Relaxed structures from a DFT study of In on Si's site at the intrinsic stacking fault on (111) in SiC (F-43m)

They can include metastable forms, forms that only their symmetry keeps from distorting, and reference structures, such as a clean host or a free molecule. Many lattices were held, and may come from another functional. Learned potentials proposed many of the starting structures, and made any amorphous part.

A periodic cell with the fault and a point defect at one site (132 C, 1 In and 131 Si atoms, charge -1), relaxed in r2SCAN:
264
Lattice="9.2362 -5.3325 0 0 10.6651 0 0 0 27.6685" pbc="T T T"
C 4.619 -2.666 1.878
C 7.698 -2.667 1.878
C 0.001 0 1.878
C 3.08 0 1.879
C 6.159 0 1.878
C 1.541 2.666 1.879
C 4.619 2.666 1.879
C 7.698 2.666 1.878
C 0.001 5.332 1.878
C 3.08 5.333 1.878
C 6.158 5.332 1.878
C 1.54 7.999 1.878
Si 6.159 -3.555 2.506
Si 1.54 -0.889 2.506
Si 4.619 -0.889 2.506
Si 7.698 -0.889 2.506
Si 0.001 1.777 2.506
Si 3.08 1.777 2.507
Si 6.158 1.777 2.506
Si 1.541 4.444 2.506
Si 4.619 4.443 2.506
Si 7.698 4.443 2.506
Si 0.001 7.11 2.506
Si 3.08 7.11 2.506
C 6.158 -3.555 4.388
C 1.54 -0.888 4.388
C 4.619 -0.888 4.388
C 7.698 -0.889 4.389
C 0.001 1.777 4.389
C 3.08 1.778 4.389
C 6.158 1.777 4.389
C 1.541 4.444 4.388
C 4.619 4.443 4.388
C 7.698 4.443 4.389
C 0.001 7.11 4.388
C 3.08 7.11 4.389
Si 7.698 -4.444 5.018
Si 3.08 -1.777 5.019
Si 6.158 -1.777 5.018
Si 1.54 0.889 5.019
Si 4.619 0.889 5.019
Si 7.698 0.889 5.018
Si 0.001 3.555 5.019
Si 3.08 3.555 5.019
Si 6.158 3.555 5.019
Si 1.541 6.221 5.018
Si 4.619 6.221 5.018
Si 0.001 8.888 5.018
C 7.699 -4.443 6.897
C 3.08 -1.777 6.899
C 6.157 -1.777 6.897
C 1.54 0.889 6.9
C 4.619 0.889 6.9
C 7.697 0.889 6.897
C 0.001 3.555 6.899
C 3.079 3.555 6.9
C 6.158 3.555 6.899
C 1.54 6.22 6.897
C 4.619 6.22 6.897
C 0.002 8.888 6.897
Si 7.696 -2.665 7.529
Si 0.001 0 7.53
Si 3.08 0.001 7.533
Si 6.158 0 7.53
Si 9.235 0.001 7.529
Si 1.541 2.666 7.533
Si 4.618 2.666 7.533
Si 7.699 2.667 7.529
Si 3.08 5.332 7.53
Si 6.16 5.333 7.529
Si 1.541 7.997 7.529
Si 4.619 7.997 7.529
C 7.694 -2.664 9.405
C 0.001 0 9.408
C 3.079 0 9.412
C 6.158 0 9.408
C 9.233 0.001 9.405
C 1.54 2.666 9.412
C 4.619 2.666 9.412
C 7.701 2.669 9.405
C 3.079 5.332 9.408
C 6.162 5.334 9.405
C 1.541 7.994 9.405
C 4.618 7.994 9.405
Si 6.158 -3.555 10.04
Si 9.232 -3.552 10.037
Si 4.618 -0.895 10.037
Si 7.696 -0.888 10.043
Si 6.163 1.781 10.037
Si 1.534 4.446 10.037
Si 4.625 4.446 10.037
Si 7.699 4.445 10.043
Si 0.001 7.11 10.04
Si 3.079 7.108 10.043
Si 1.54 9.77 10.037
Si 3.079 1.777 10.058
C 6.158 -3.555 11.918
C 9.223 -3.55 11.906
C 4.62 -0.903 11.906
C 7.696 -0.889 11.925
C 3.079 1.777 11.944
C 6.171 1.783 11.906
C 7.698 4.444 11.924
C 1.528 4.452 11.906
C 4.63 4.452 11.906
C 0 7.109 11.918
C 3.079 7.108 11.925
C 1.538 9.762 11.906
Si 1.509 0.87 12.547
Si 4.649 0.871 12.547
Si 3.079 3.59 12.547
Si 3.079 -1.775 12.557
Si 6.16 -1.783 12.562
Si 7.702 0.889 12.562
Si 9.235 3.55 12.562
Si 0.003 3.553 12.557
Si 6.156 3.553 12.557
Si 1.537 6.225 12.562
Si 4.622 6.225 12.562
Si 7.692 6.221 12.562
C 3.079 -1.767 14.449
C 1.345 0.776 14.37
C 4.813 0.776 14.37
C 0.01 3.549 14.449
C 6.148 3.549 14.449
C 3.079 3.779 14.37
C 6.184 -1.807 14.452
C 7.735 0.88 14.452
C 9.211 3.526 14.452
C 7.66 6.212 14.452
C 1.528 6.257 14.452
C 4.63 6.257 14.452
Si 6.158 -3.556 15.084
Si 9.206 -3.579 15.069
Si 4.654 -0.904 15.069
Si 7.708 -0.896 15.076
In 3.079 1.777 15.1
Si 6.189 1.754 15.069
Si 7.687 4.437 15.076
Si 1.544 4.481 15.069
Si 4.614 4.481 15.069
Si 0 7.109 15.084
Si 3.079 7.122 15.076
Si 1.504 9.76 15.069
C 6.158 -3.556 16.983
C 1.536 -0.886 16.977
C 4.623 -0.886 16.977
C 7.701 -0.891 16.976
C 0.002 1.771 16.977
C 6.156 1.771 16.977
C 1.545 4.445 16.977
C 4.613 4.445 16.977
C 7.694 4.441 16.976
C 0.001 7.109 16.983
C 3.079 7.113 16.976
C 3.079 1.777 17.225
Si 3.079 -1.772 17.593
Si 6.159 -1.776 17.601
Si 1.536 0.886 17.648
Si 4.623 0.886 17.648
Si 7.696 0.886 17.601
Si 0.006 3.551 17.593
Si 3.079 3.559 17.648
Si 6.152 3.551 17.593
Si 1.542 6.22 17.601
Si 4.617 6.221 17.601
Si 7.698 6.219 17.6
Si 0 8.889 17.601
C 3.079 -1.775 19.491
C 6.162 -1.778 19.496
C 1.52 0.876 19.536
C 4.639 0.877 19.536
C 7.7 0.885 19.496
C 0.003 3.552 19.492
C 3.079 3.577 19.535
C 6.155 3.553 19.491
C 9.233 3.554 19.496
C 1.542 6.224 19.496
C 4.617 6.224 19.496
C 7.695 6.217 19.496
Si 4.619 -2.664 20.115
Si 7.7 -2.669 20.115
Si 3.079 -0.001 20.129
Si 6.168 -0.006 20.135
Si 1.54 2.666 20.129
Si 4.619 2.666 20.129
Si 7.695 2.663 20.115
Si 0.004 5.331 20.115
Si 3.079 5.343 20.135
Si 6.155 5.331 20.115
Si 9.227 5.326 20.135
Si 1.539 8.001 20.115
C 4.619 -2.665 22.01
C 7.699 -2.668 22.01
C 3.079 -0.002 22.02
C 6.166 -0.005 22.024
C 1.539 2.666 22.02
C 4.62 2.666 22.02
C 7.696 2.664 22.01
C 0.003 5.331 22.01
C 3.079 5.341 22.024
C 6.156 5.331 22.01
C 9.229 5.327 22.024
C 1.54 8 22.01
Si 6.158 -3.556 22.631
Si 4.621 -0.89 22.637
Si 7.702 -0.892 22.638
Si -0.001 1.775 22.637
Si 3.079 1.777 22.638
Si 6.159 1.775 22.637
Si 1.541 4.445 22.637
Si 4.618 4.445 22.637
Si 7.693 4.44 22.638
Si 0.001 7.109 22.631
Si 3.079 7.115 22.638
Si 1.538 9.776 22.637
C 6.158 -3.556 24.522
C 4.62 -0.89 24.527
C 7.701 -0.891 24.527
C 0 1.776 24.527
C 3.08 1.777 24.527
C 6.159 1.776 24.527
C 1.54 4.444 24.527
C 4.619 4.444 24.527
C 7.695 4.441 24.527
C 0.001 7.109 24.522
C 3.08 7.113 24.527
C 1.539 9.775 24.527
Si 6.16 -1.779 25.148
Si 1.54 0.888 25.149
Si 4.619 0.888 25.149
Si 7.699 0.887 25.148
Si 3.08 3.555 25.149
Si 1.54 6.222 25.148
Si 4.619 6.222 25.148
Si 7.697 6.22 25.148
Si 0 8.886 25.148
Si 3.08 -1.777 25.15
Si 0.002 3.554 25.15
Si 6.157 3.554 25.15
C 7.697 -4.445 27.036
C 3.08 -1.777 27.037
C 6.159 -1.778 27.036
C 1.54 0.888 27.037
C 4.619 0.888 27.037
C 7.699 0.888 27.036
C 0.002 3.554 27.037
C 3.08 3.555 27.037
C 6.158 3.554 27.037
C 1.54 6.222 27.036
C 4.619 6.222 27.036
C 0 8.887 27.036
Si 4.619 -2.666 27.662
Si 7.698 -2.667 27.662
Si 0.001 -0.001 27.661
Si 3.08 0 27.662
Si 6.159 -0.001 27.661
Si 1.541 2.666 27.662
Si 4.619 2.666 27.662
Si 7.698 2.665 27.662
Si 0.001 5.332 27.662
Si 3.08 5.333 27.661
Si 6.158 5.332 27.662
Si 1.54 7.999 27.662

A periodic cell with the fault and a point defect at one site (132 C, 1 In and 131 Si atoms, charge -1), relaxed in r2SCAN:
264
Lattice="9.2362 -5.3325 0 0 10.6651 0 0 0 27.6685" pbc="T T T"
C 4.619 -2.667 1.875
C 7.697 -2.667 1.876
C 0.001 0 1.874
C 3.079 0 1.874
C 6.158 0 1.875
C 1.54 2.665 1.874
C 4.619 2.666 1.876
C 7.698 2.666 1.875
C 0 5.332 1.875
C 3.079 5.332 1.875
C 6.158 5.332 1.875
C 1.54 7.998 1.876
Si 6.158 -3.555 2.505
Si 1.54 -0.889 2.505
Si 4.618 -0.888 2.503
Si 7.697 -0.889 2.505
Si 0.001 1.777 2.505
Si 3.079 1.777 2.505
Si 6.158 1.777 2.505
Si 1.54 4.442 2.503
Si 4.619 4.444 2.505
Si 7.699 4.444 2.503
Si 0 7.11 2.505
Si 3.08 7.11 2.505
C 6.157 -3.555 4.386
C 1.54 -0.889 4.386
C 4.616 -0.888 4.382
C 7.697 -0.889 4.386
C 0.001 1.777 4.386
C 3.079 1.777 4.386
C 6.158 1.777 4.386
C 1.54 4.441 4.382
C 4.619 4.444 4.386
C 7.7 4.445 4.382
C 0 7.109 4.386
C 3.079 7.109 4.386
Si 7.698 -4.444 5.017
Si 3.079 -1.777 5.017
Si 6.154 -1.776 5.014
Si 1.54 0.888 5.02
Si 4.618 0.888 5.017
Si 7.697 0.888 5.02
Si 0.001 3.554 5.017
Si 3.079 3.554 5.017
Si 6.162 3.557 5.014
Si 1.54 6.216 5.014
Si 4.619 6.221 5.02
Si 0.001 8.888 5.017
C 7.698 -4.443 6.895
C 6.149 -1.773 6.889
C 1.54 0.888 6.899
C 4.618 0.89 6.896
C 7.697 0.888 6.901
C -0.001 3.553 6.896
C 3.08 3.553 6.896
C 6.167 3.56 6.889
C 1.54 6.211 6.889
C 4.618 6.221 6.901
C 0.002 8.887 6.895
C 3.077 8.887 6.896
Si 4.615 -2.665 7.532
Si 7.686 -2.66 7.517
Si 0.001 0 7.535
Si 3.078 0 7.535
Si 6.154 0.002 7.532
Si 1.54 2.665 7.535
Si 4.63 2.672 7.517
Si 7.701 2.668 7.532
Si 0 5.328 7.532
Si 3.079 5.328 7.532
Si 6.162 5.335 7.531
Si 1.54 7.985 7.517
C 7.674 -2.653 9.38
C 0.003 0.001 9.414
C 3.077 0.001 9.414
C 6.152 0.006 9.412
C 9.235 -0.008 9.412
C 1.54 2.663 9.414
C 4.642 2.68 9.38
C 7.705 2.668 9.412
C 3.081 5.324 9.412
C 6.164 5.338 9.412
C 1.54 7.971 9.38
C 4.611 8.001 9.412
Si 6.151 -3.548 10.043
Si 9.205 -3.537 10.029
Si 4.611 -0.885 10.049
Si 7.687 -0.887 10.043
Si 3.111 1.795 10.029
Si 6.165 1.785 10.043
Si 1.54 4.435 10.049
Si 4.629 4.446 10.043
Si 7.704 4.448 10.048
Si 0.003 7.1 10.043
Si 3.076 7.1 10.043
Si 1.54 9.739 10.029
C 9.045 -3.445 11.85
C 3.27 1.888 11.85
C 1.54 9.555 11.85
C 4.608 -0.882 11.933
C 7.669 -0.863 11.929
C 9.228 1.74 11.929
C 6.195 1.789 11.929
C 1.54 4.431 11.933
C 4.647 4.47 11.929
C 7.708 4.45 11.933
C 3.087 7.073 11.929
C 6.121 7.122 11.929
Si 7.666 -4.419 12.549
Si 9.2 -1.763 12.549
Si 4.65 0.913 12.549
Si 3.116 3.57 12.549
Si 0.006 8.848 12.549
Si 3.074 8.848 12.549
Si 6.145 -1.77 12.559
In 1.54 0.889 12.565
Si 7.697 0.889 12.558
Si 6.171 3.563 12.558
Si 1.54 6.207 12.558
Si 4.619 6.221 12.558
C 7.699 -4.439 14.456
C 6.156 -1.776 14.457
C 9.233 -1.781 14.456
C 4.617 0.894 14.456
C 7.697 0.889 14.457
C 3.082 3.552 14.456
C 6.16 3.557 14.457
C 1.54 6.219 14.457
C 4.619 6.222 14.457
C 0.005 8.887 14.456
C 3.075 8.887 14.456
C 1.54 0.889 14.695
Si 6.159 -3.555 15.083
Si 9.233 -3.553 15.128
Si 4.613 -0.885 15.079
Si 7.698 -0.889 15.083
Si 3.083 1.78 15.128
Si 6.157 1.778 15.083
Si 1.54 4.438 15.079
Si 4.618 4.443 15.083
Si 7.703 4.447 15.079
Si 0.001 7.111 15.083
Si 3.079 7.111 15.083
Si 1.54 9.772 15.128
C 6.155 -3.553 16.983
C 9.217 -3.543 17.02
C 4.615 -0.886 16.983
C 7.695 -0.886 16.983
C 3.099 1.789 17.02
C 6.161 1.779 16.983
C 1.54 4.439 16.983
C 4.622 4.446 16.983
C 7.701 4.446 16.983
C 0 7.106 16.983
C 3.08 7.107 16.983
C 1.54 9.753 17.02
Si 7.691 -4.442 17.615
Si 6.155 -1.776 17.602
Si 9.232 -1.773 17.615
Si 1.54 0.889 17.602
Si 4.625 0.891 17.615
Si 7.697 0.889 17.602
Si 3.084 3.56 17.615
Si 6.161 3.557 17.601
Si 1.54 6.218 17.602
Si 4.619 6.221 17.602
Si -0.001 8.881 17.615
Si 3.081 8.881 17.615
C 3.084 -1.78 19.504
C 6.159 -1.778 19.495
C 1.54 0.889 19.499
C 4.624 0.886 19.504
C 7.698 0.889 19.496
C 0.001 3.561 19.504
C 3.08 3.561 19.504
C 6.158 3.555 19.495
C 9.232 3.552 19.504
C 1.54 6.222 19.495
C 4.619 6.221 19.496
C 7.693 6.219 19.504
Si 4.621 -2.667 20.122
Si 7.698 -2.666 20.12
Si 0 0 20.121
Si 3.08 0 20.121
Si 6.16 -0.001 20.122
Si 1.54 2.667 20.121
Si 4.619 2.666 20.12
Si 7.695 2.665 20.122
Si 0.001 5.335 20.122
Si 3.079 5.336 20.122
Si 6.156 5.331 20.122
Si 1.54 7.999 20.12
C 4.621 -2.667 22.012
C 7.698 -2.666 22.011
C 0 0 22.011
C 3.08 0 22.011
C 6.16 -0.001 22.012
C 1.54 2.667 22.011
C 4.619 2.666 22.011
C 7.696 2.665 22.012
C 0.001 5.335 22.012
C 3.079 5.335 22.012
C 6.157 5.332 22.012
C 1.54 7.999 22.011
Si 6.159 -3.556 22.635
Si 1.54 -0.889 22.634
Si 4.62 -0.889 22.634
Si 7.699 -0.889 22.635
Si 0.001 1.778 22.634
Si 3.079 1.778 22.634
Si 6.158 1.777 22.635
Si 1.54 4.445 22.634
Si 4.618 4.444 22.635
Si 7.697 4.443 22.634
Si 0 7.111 22.635
Si 3.08 7.111 22.635
C 6.159 -3.555 24.523
C 1.54 -0.889 24.522
C 4.619 -0.889 24.522
C 7.698 -0.889 24.522
C 0.001 1.778 24.522
C 3.08 1.778 24.522
C 6.158 1.777 24.522
C 1.54 4.444 24.522
C 4.618 4.444 24.522
C 7.697 4.444 24.522
C 0.001 7.111 24.522
C 3.08 7.111 24.522
Si 7.698 -4.444 25.147
Si 3.079 -1.777 25.147
Si 6.158 -1.778 25.147
Si 1.54 0.889 25.147
Si 4.619 0.889 25.147
Si 7.698 0.889 25.147
Si 0.001 3.555 25.147
Si 3.079 3.555 25.147
Si 6.158 3.555 25.147
Si 1.54 6.222 25.147
Si 4.619 6.221 25.147
Si 0.001 8.888 25.147
C 7.698 -4.444 27.033
C 3.079 -1.778 27.033
C 6.158 -1.778 27.033
C 1.54 0.889 27.032
C 4.619 0.889 27.033
C 7.698 0.889 27.033
C 0.001 3.555 27.033
C 3.079 3.555 27.033
C 6.158 3.555 27.033
C 1.54 6.221 27.033
C 4.619 6.221 27.033
C 0.001 8.888 27.033
Si 4.619 -2.666 27.66
Si 7.698 -2.666 27.661
Si 0.001 0 27.66
Si 3.079 0 27.66
Si 6.158 0 27.66
Si 1.54 2.666 27.66
Si 4.619 2.666 27.661
Si 7.698 2.666 27.66
Si 0.001 5.332 27.66
Si 3.08 5.332 27.66
Si 6.158 5.332 27.66
Si 1.54 7.999 27.661

A periodic cell with the fault and a point defect at one site (132 C, 1 In and 131 Si atoms, charge -1), relaxed in r2SCAN:
264
Lattice="9.2362 -5.3325 0 0 10.6651 0 0 0 27.6685" pbc="T T T"
C 4.619 -2.667 1.882
C 7.698 -2.668 1.883
C 0 -0.001 1.883
C 3.079 -0.001 1.883
C 6.158 -0.001 1.882
C 1.54 2.666 1.883
C 4.618 2.665 1.883
C 7.697 2.665 1.882
C 0 5.332 1.882
C 3.079 5.332 1.882
C 6.157 5.331 1.882
C 1.54 7.999 1.883
Si 6.158 -3.556 2.507
Si 1.54 -0.889 2.508
Si 4.619 -0.89 2.507
Si 7.698 -0.89 2.507
Si 0.001 1.776 2.508
Si 3.079 1.777 2.508
Si 6.158 1.776 2.507
Si 1.54 4.443 2.507
Si 4.618 4.443 2.507
Si 7.697 4.443 2.507
Si 0 7.11 2.507
Si 3.079 7.11 2.507
C 6.158 -3.556 4.392
C 1.54 -0.889 4.392
C 4.619 -0.89 4.392
C 7.697 -0.89 4.392
C 0.001 1.776 4.393
C 3.079 1.777 4.392
C 6.158 1.776 4.392
C 1.54 4.443 4.392
C 4.618 4.443 4.392
C 7.697 4.443 4.392
C 0 7.109 4.392
C 3.079 7.109 4.392
Si 7.697 -4.445 5.02
Si 3.079 -1.778 5.02
Si 6.158 -1.779 5.019
Si 1.54 0.888 5.02
Si 4.618 0.888 5.02
Si 7.697 0.888 5.019
Si 0.001 3.554 5.02
Si 3.079 3.554 5.02
Si 6.158 3.554 5.019
Si 1.54 6.221 5.019
Si 4.619 6.22 5.019
Si 0 8.887 5.02
C 7.698 -4.445 6.902
C 3.079 -1.778 6.902
C 6.158 -1.778 6.902
C 1.54 0.888 6.903
C 4.618 0.888 6.902
C 7.697 0.888 6.9
C 0.001 3.554 6.902
C 3.079 3.554 6.902
C 6.158 3.554 6.902
C 1.54 6.221 6.902
C 4.619 6.22 6.9
C 0 8.887 6.902
Si 4.618 -2.667 7.53
Si 7.698 -2.667 7.532
Si 0.001 -0.001 7.532
Si 3.079 -0.001 7.532
Si 6.158 -0.001 7.53
Si 1.54 2.665 7.532
Si 4.618 2.665 7.532
Si 7.697 2.665 7.53
Si 0 5.332 7.53
Si 3.079 5.332 7.53
Si 6.158 5.332 7.53
Si 1.54 7.998 7.532
C 7.698 -2.667 9.412
C 0.001 -0.001 9.412
C 3.079 -0.001 9.412
C 6.158 0 9.409
C 1.54 2.665 9.412
C 4.618 2.665 9.412
C 7.698 2.665 9.409
C 0 5.332 9.409
C 3.08 5.332 9.409
C 6.158 5.333 9.409
C 1.54 7.999 9.412
C 4.618 7.998 9.409
Si 6.157 -3.555 10.041
Si 1.54 -0.889 10.046
Si 4.62 -0.89 10.04
Si 7.696 -0.889 10.041
Si 0.001 1.776 10.046
Si 3.078 1.776 10.046
Si 6.159 1.778 10.041
Si 1.54 4.444 10.04
Si 4.62 4.444 10.041
Si 7.696 4.443 10.04
Si 0 7.108 10.041
Si 3.079 7.108 10.041
C 6.156 -3.554 11.918
C 1.54 -0.89 11.924
C 4.621 -0.891 11.915
C 7.695 -0.888 11.917
C 0 1.777 11.924
C 3.079 1.777 11.924
C 6.16 1.778 11.917
C 1.54 4.446 11.915
C 4.62 4.445 11.917
C 7.695 4.442 11.915
C 0 7.107 11.917
C 3.079 7.107 11.917
Si 3.084 -1.781 12.553
Si 6.159 -1.778 12.559
Si 1.54 0.888 12.575
Si 4.624 0.885 12.553
Si 7.697 0.888 12.558
Si 0 3.56 12.553
Si 3.079 3.56 12.553
Si 6.157 3.554 12.559
Si 9.231 3.551 12.553
Si 1.54 6.222 12.559
Si 4.618 6.221 12.558
Si 7.692 6.218 12.553
C 6.159 -1.779 14.446
C 9.235 -1.763 14.427
C 4.632 0.883 14.427
C 7.697 0.888 14.441
C 9.225 3.545 14.427
C 3.081 3.569 14.427
C 6.157 3.554 14.446
C 1.54 6.222 14.446
C 4.619 6.221 14.441
C 7.684 6.215 14.427
C 3.091 8.878 14.427
C 1.54 0.888 14.466
Si 9.205 -3.537 15.068
Si 4.617 -0.888 15.077
Si 7.695 -0.884 15.084
Si 3.111 1.795 15.068
Si 6.163 1.776 15.084
Si 9.233 1.773 15.084
Si 1.54 4.441 15.078
Si 4.621 4.448 15.084
Si 7.699 4.444 15.078
Si 3.082 7.105 15.084
Si 6.153 7.109 15.084
Si 1.54 9.739 15.068
C 9.043 -3.443 16.892
C 3.273 1.889 16.892
C 1.54 9.552 16.892
C 4.611 -0.885 16.969
C 7.673 -0.862 16.975
C 9.225 1.742 16.975
C 6.194 1.784 16.975
C 1.54 4.434 16.969
C 7.705 4.447 16.969
C 4.643 4.471 16.975
C 3.091 7.074 16.975
C 6.122 7.117 16.975
Si 7.667 -4.426 17.587
Si 6.149 -1.773 17.595
Si 9.206 -1.761 17.587
In 1.54 0.888 17.617
Si 4.649 0.906 17.587
Si 7.697 0.888 17.602
Si 3.11 3.572 17.587
Si 6.167 3.559 17.594
Si 1.54 6.21 17.594
Si 4.619 6.221 17.602
Si 0.001 8.851 17.587
Si 3.079 8.851 17.587
C 7.699 -4.446 19.49
C 3.08 -1.777 19.49
C 6.157 -1.778 19.489
C 4.618 0.887 19.49
C 7.698 0.888 19.496
C 0.002 3.553 19.49
C 3.078 3.553 19.49
C 6.159 3.555 19.489
C 1.54 6.219 19.489
C 4.619 6.22 19.496
C 0.001 8.888 19.49
C 1.54 0.888 19.742
Si 4.617 -2.665 20.115
Si 7.7 -2.669 20.112
Si 6.156 -0.001 20.115
Si 4.617 2.664 20.112
Si 7.699 2.667 20.115
Si 0.002 5.329 20.115
Si 3.079 5.329 20.115
Si 6.161 5.332 20.115
Si 1.54 8 20.112
Si 3.083 -0.003 20.16
Si 1.54 2.669 20.16
Si 9.234 5.33 20.16
C 4.622 -2.667 22.012
C 7.699 -2.668 22.009
C 3.1 -0.013 22.049
C 6.16 -0.004 22.012
C 1.54 2.689 22.049
C 4.617 2.665 22.009
C 7.694 2.665 22.012
C 0.002 5.335 22.012
C 3.078 5.335 22.012
C 6.156 5.329 22.012
C 9.216 5.32 22.049
C 1.54 8 22.009
Si 1.54 -0.89 22.642
Si 7.7 -0.89 22.631
Si 0.001 1.777 22.643
Si 3.079 1.777 22.643
Si 6.156 1.775 22.631
Si 4.616 4.442 22.631
Si 0 7.112 22.631
Si 3.08 7.112 22.631
Si 6.16 7.107 22.631
Si 4.628 -0.895 22.65
Si 7.688 4.438 22.65
Si 1.54 4.454 22.65
C 9.235 -3.555 24.534
C 4.626 -0.894 24.539
C 7.699 -0.89 24.525
C 3.081 1.777 24.534
C 6.157 1.775 24.525
C 4.617 4.442 24.525
C 7.689 4.438 24.538
C 1.54 4.452 24.539
C 0 7.111 24.525
C 3.08 7.111 24.525
C 6.159 7.108 24.525
C 1.54 9.774 24.534
Si 7.697 0.888 25.146
Si 4.618 6.22 25.146
Si 3.081 -1.778 25.152
Si 6.163 -1.781 25.153
Si 1.54 0.888 25.152
Si 4.62 0.886 25.152
Si 0.001 3.556 25.152
Si 3.078 3.556 25.152
Si 6.153 3.551 25.153
Si 9.235 3.554 25.152
Si 1.54 6.226 25.153
Si 7.696 6.219 25.152
C 3.08 -1.779 27.041
C 6.161 -1.78 27.042
C 1.54 0.888 27.041
C 4.619 0.887 27.041
C 7.697 0.888 27.038
C 0 3.555 27.041
C 3.079 3.555 27.041
C 6.155 3.552 27.042
C 1.54 6.224 27.042
C 4.619 6.22 27.038
C 7.697 6.22 27.041
C 0 8.886 27.041
Si 4.62 -2.667 27.663
Si 7.699 -2.668 27.665
Si 0 -0.001 27.664
Si 3.079 -0.001 27.664
Si 6.159 -0.002 27.663
Si 1.54 2.666 27.664
Si 4.617 2.665 27.665
Si 7.696 2.665 27.663
Si 0.001 5.333 27.663
Si 3.079 5.333 27.663
Si 6.157 5.331 27.663
Si 1.54 7.999 27.665
